Relaxed structures from a DFT study of H on C's site in B4C (Cm)

They can include metastable forms and reference structures, such as a clean host or a free molecule. Learned potentials proposed many of the starting structures, and made any amorphous part.

A periodic cell (B96C23H, charge +1), relaxed in DD-RSH-CAM:
120
Lattice="-4.8622 0 8.8409 -8.7521 -5.594 -0.0004 8.7521 -5.594 0.0004" pbc="T T T"
B -4.375 -8.385 0.004
B 4.387 -8.379 0
B -8.733 -5.587 0.007
B 0.872 -9.732 0.509
B 0.87 -7.019 0.517
B 5.259 -6.944 0.52
B -3.517 -4.234 0.548
B 5.254 -4.226 0.521
B 0.865 -4.15 0.518
B 0.883 -1.433 0.516
B -3.524 -6.933 0.554
B -2.002 -9.257 1.346
B -6.352 -6.499 1.337
B 2.374 -6.481 1.339
B -6.351 -4.652 1.339
B 2.372 -4.691 1.339
B -1.993 -1.912 1.342
B -0.575 -10.257 1.426
B -4.953 -7.501 1.444
B 3.811 -7.451 1.423
B -2.027 -7.448 1.379
B -0.581 -6.489 1.428
B -0.581 -4.681 1.424
B -4.944 -3.659 1.441
B -2.019 -3.719 1.375
B 3.804 -3.714 1.428
B -0.567 -0.905 1.43
B 0.927 -9.703 2.266
B 0.937 -6.999 2.264
B 5.337 -6.952 2.267
B -3.516 -6.929 2.342
B -3.499 -4.229 2.329
B 0.936 -4.169 2.264
B 5.33 -4.215 2.268
B 0.941 -1.444 2.271
B -7.032 -5.56 2.629
B -2.57 -8.367 2.801
B 1.814 -5.586 2.791
B -2.562 -2.798 2.796
B -4.353 -8.417 2.905
B -8.75 -5.581 2.92
B 0.007 -5.586 2.897
B -4.341 -2.752 2.905
C 1.078 -8.363 3.095
C 5.473 -5.583 3.097
C 1.075 -2.801 3.095
C -3.624 -5.58 3.222
B 4.119 -5.599 3.546
B -0.27 -8.352 3.589
B -0.276 -2.812 3.581
H -5.89 -6.439 3.859
B -4.978 -5.398 3.999
C -1.615 -8.379 4.083
C 2.779 -5.6 4.068
C -1.615 -2.792 4.085
C -5.049 -8.48 4.396
B -11.171 -5.586 4.42
C -9.449 -5.585 4.4
B -2.534 -5.581 4.426
C -0.746 -5.586 4.37
B 1.948 -2.864 4.406
B -6.767 -2.783 4.387
C -5.033 -2.717 4.395
B -5.78 -4.162 4.842
B -1.548 -9.737 4.947
B -5.852 -7.126 4.919
B -1.579 -7.009 4.933
B 2.835 -6.937 4.942
B 2.832 -4.273 4.948
B -1.572 -4.165 4.936
B -1.551 -1.435 4.944
B -8.787 -6.492 5.746
B -0.056 -6.496 5.745
B -8.778 -4.694 5.744
B -0.057 -4.703 5.748
B -4.412 -9.321 5.768
B -7.361 -7.482 5.821
B -4.383 -7.505 5.769
B 1.381 -7.497 5.829
B -7.326 -3.737 5.796
B -4.368 -3.648 5.779
B -4.41 -1.854 5.776
B -2.976 -10.278 5.862
B -2.99 -6.493 5.875
B -2.984 -4.664 5.879
B 1.377 -3.719 5.85
B -2.979 -0.89 5.862
B -1.456 -9.754 6.692
B -5.851 -6.954 6.679
B -1.476 -7.01 6.69
B 2.892 -6.958 6.694
B -5.835 -4.218 6.657
B -1.469 -4.166 6.694
B 2.9 -4.225 6.695
B -1.461 -1.421 6.691
B -4.985 -8.387 7.21
B -9.332 -5.588 7.207
B -0.601 -5.591 7.207
B -4.979 -2.784 7.211
B -6.787 -8.38 7.324
B -11.125 -5.588 7.326
B -2.396 -5.586 7.34
B -6.778 -2.81 7.311
C -1.334 -8.384 7.513
C -5.724 -5.585 7.485
C 3.034 -5.592 7.532
C -1.339 -2.791 7.515
B -2.681 -8.37 7.979
B -7.068 -5.576 7.999
B 1.688 -5.593 8.007
B -2.687 -2.802 7.978
C -4.025 -8.374 8.491
C -8.408 -5.585 8.515
C 0.346 -5.585 8.494
C -4.028 -2.787 8.499
C -7.516 -8.362 8.827
C -11.857 -5.586 8.817
B -4.864 -5.587 8.825
C -3.134 -5.584 8.817
C -7.506 -2.809 8.82

A periodic cell (B96C23H, net moment 1 μB), relaxed in DD-RSH-CAM:
120
Lattice="-4.8622 0 8.8409 -8.7521 -5.594 -0.0004 8.7521 -5.594 0.0004" pbc="T T T"
B -8.736 -5.589 0.007
B 0.881 -9.741 0.512
B 0.87 -7.023 0.521
B 5.265 -6.95 0.519
B -3.518 -4.239 0.55
B 5.26 -4.229 0.519
B 0.871 -4.149 0.52
B 0.884 -1.431 0.519
B -3.518 -6.938 0.55
B -1.992 -9.265 1.35
B -6.35 -6.495 1.311
B 2.375 -6.486 1.341
B -6.344 -4.663 1.31
B 2.377 -4.695 1.339
B -1.983 -1.917 1.345
B -0.553 -10.261 1.439
B -4.952 -7.5 1.426
B -2.026 -7.451 1.381
B 3.815 -7.455 1.422
B -0.579 -6.488 1.431
B -0.575 -4.679 1.427
B -4.947 -3.664 1.429
B -2.025 -3.73 1.381
B 3.808 -3.714 1.424
B -0.551 -0.902 1.447
B 0.97 -9.732 2.264
B -7.774 -7.009 2.27
B 0.94 -7.005 2.268
B 5.339 -6.959 2.266
B -3.526 -6.926 2.34
B -3.52 -4.246 2.336
B 0.944 -4.164 2.268
B 5.331 -4.217 2.266
B -6.88 -5.554 2.695
B -2.57 -8.368 2.799
B 1.816 -5.588 2.793
B -2.565 -2.807 2.796
B -4.352 -8.415 2.903
B -8.681 -5.576 2.919
B 0.008 -5.584 2.899
B -4.345 -2.761 2.907
C 1.088 -8.374 3.094
C 5.475 -5.587 3.095
C 1.09 -2.789 3.095
C -3.697 -5.59 3.226
B -0.261 -8.366 3.579
B 4.124 -5.602 3.554
B -0.264 -2.804 3.572
H -6.06 -6.461 3.798
B -5.214 -5.467 3.908
C -1.607 -8.377 4.079
C 2.782 -5.598 4.07
C -1.605 -2.8 4.078
C -5.044 -8.47 4.402
B -11.159 -5.59 4.413
C -9.43 -5.59 4.39
B -2.595 -5.584 4.417
C -0.759 -5.589 4.364
B -6.772 -2.789 4.4
B 1.962 -2.841 4.413
C -5.045 -2.74 4.398
B -1.537 -9.74 4.938
B -5.819 -7.088 4.935
B -1.589 -7.002 4.924
B 2.833 -6.942 4.944
B 2.831 -4.266 4.95
B -5.801 -4.188 4.87
B -1.583 -4.176 4.926
B -1.542 -1.44 4.938
B -8.779 -6.495 5.745
B -0.062 -6.495 5.742
B -8.771 -4.697 5.742
B -0.06 -4.704 5.742
B -4.409 -9.327 5.771
B -7.34 -7.473 5.826
B -4.375 -7.522 5.782
B 1.383 -7.487 5.834
B -7.327 -3.728 5.806
B -4.384 -3.653 5.783
B 1.378 -3.71 5.849
B -4.407 -1.865 5.771
B -2.968 -10.279 5.854
B -2.998 -6.497 5.875
B -2.997 -4.665 5.875
B -2.975 -0.893 5.856
B -1.45 -9.756 6.685
B -5.833 -6.962 6.688
B -1.479 -7.01 6.683
B 2.895 -6.956 6.694
B -5.83 -4.214 6.664
B -1.473 -4.169 6.685
B 2.897 -4.227 6.696
B -1.457 -1.422 6.686
B -4.976 -8.4 7.215
B -9.329 -5.59 7.202
B -0.604 -5.592 7.204
B -4.976 -2.778 7.212
B -6.776 -8.381 7.326
B -11.124 -5.586 7.318
B -2.399 -5.585 7.334
B -6.771 -2.804 7.316
C -1.333 -8.384 7.51
C -5.72 -5.587 7.495
C 3.032 -5.59 7.533
C -1.338 -2.794 7.51
B -2.678 -8.376 7.987
B -7.065 -5.579 7.997
B 1.687 -5.596 8.001
B -2.686 -2.799 7.981
C -4.022 -8.38 8.497
C -8.406 -5.588 8.51
C 0.346 -5.589 8.492
C -4.026 -2.787 8.5
B -9.231 -8.389 8.839
C -7.509 -8.368 8.826
C -11.865 -5.591 8.8
B -4.86 -5.587 8.83
C -3.132 -5.588 8.817
B -9.223 -2.788 8.838
C -7.502 -2.814 8.821

A periodic cell (B96C23H, charge -1), relaxed in DD-RSH-CAM:
120
Lattice="-4.8622 0 8.8409 -8.7521 -5.594 -0.0004 8.7521 -5.594 0.0004" pbc="T T T"
B -4.363 -8.389 -0.001
B 0.005 -5.584 0.003
B 0.885 -9.746 0.518
B 0.874 -7.023 0.531
B 5.26 -6.949 0.525
B -3.514 -4.238 0.548
B 5.264 -4.225 0.526
B 0.873 -4.145 0.53
B 0.875 -1.429 0.501
B -3.518 -6.936 0.551
B -6.362 -6.491 1.277
B 2.379 -6.483 1.35
B -6.347 -4.677 1.298
B 2.38 -4.69 1.347
B -1.99 -1.917 1.349
B -0.551 -10.264 1.436
B -1.988 -9.26 1.355
B -4.958 -7.495 1.417
B 3.811 -7.462 1.425
B -2.028 -7.444 1.385
B -0.574 -6.486 1.441
B -0.572 -4.676 1.439
B -4.95 -3.675 1.419
B -2.028 -3.731 1.385
B 3.811 -3.709 1.43
B -0.555 -0.904 1.435
B -7.777 -7.004 2.244
B 0.98 -9.749 2.266
B 0.946 -7.006 2.279
B 5.331 -6.964 2.272
B -3.537 -6.915 2.343
B -3.533 -4.26 2.339
B 0.95 -4.155 2.281
B 5.332 -4.211 2.272
B -6.837 -5.567 2.688
B -2.571 -8.359 2.802
B 1.82 -5.582 2.802
B -2.571 -2.814 2.799
B -4.351 -8.403 2.915
B -8.673 -5.582 2.902
B 0.014 -5.582 2.91
B -4.354 -2.775 2.909
C 1.092 -8.383 3.096
C 5.473 -5.588 3.097
C 1.105 -2.772 3.101
C -3.713 -5.589 3.23
B -0.256 -8.371 3.579
H -6.244 -6.335 3.577
B 4.125 -5.59 3.568
B -0.248 -2.797 3.576
B -5.336 -5.564 3.963
C -1.603 -8.373 4.08
C 2.783 -5.586 4.081
C -1.597 -2.804 4.074
B -6.752 -8.376 4.42
C -5.036 -8.432 4.42
B -11.15 -5.591 4.408
C -9.418 -5.587 4.386
B -2.629 -5.592 4.422
C -0.756 -5.585 4.373
B -6.764 -2.8 4.407
C -5.052 -2.754 4.402
B -1.536 -9.739 4.937
B -5.755 -6.975 4.95
B -1.585 -6.995 4.928
B 2.832 -6.943 4.947
B -5.811 -4.221 4.89
B -1.59 -4.181 4.927
B -1.527 -1.44 4.934
B 2.837 -4.237 4.953
B -0.054 -6.484 5.746
B -8.772 -4.691 5.748
B -0.056 -4.69 5.745
B -2.97 -10.284 5.847
B -4.404 -9.32 5.784
B -4.369 -7.535 5.812
B 1.384 -7.489 5.834
B -7.308 -7.443 5.825
B -8.765 -6.487 5.752
B -7.322 -3.73 5.813
B -4.397 -3.66 5.787
B 1.387 -3.682 5.843
B -4.409 -1.873 5.77
B -2.97 -0.901 5.846
B -2.995 -6.506 5.889
B -3.005 -4.669 5.881
B -1.457 -9.756 6.685
B -5.813 -6.97 6.701
B -1.469 -7.005 6.686
B 2.893 -6.959 6.695
B -5.828 -4.212 6.674
B -1.476 -4.167 6.686
B 2.895 -4.22 6.701
B -1.452 -1.421 6.683
B -4.971 -8.406 7.232
B -9.335 -5.587 7.204
B -0.601 -5.585 7.207
B -4.98 -2.779 7.214
B -6.767 -8.372 7.331
B -11.133 -5.59 7.308
B -2.395 -5.586 7.34
B -6.771 -2.807 7.322
C -1.337 -8.382 7.51
C -5.711 -5.586 7.514
C 3.022 -5.588 7.525
C -1.338 -2.792 7.512
B -2.681 -8.376 7.991
B -7.059 -5.584 7.994
B 1.68 -5.591 7.994
B -2.687 -2.798 7.98
C -4.02 -8.385 8.512
C -8.403 -5.587 8.505
C 0.345 -5.587 8.5
C -4.028 -2.791 8.497
B -4.854 -11.181 8.835
C -7.503 -8.367 8.829
C -11.877 -5.589 8.783
C -3.129 -5.585 8.827
B -9.223 -2.788 8.837
C -7.502 -2.806 8.825
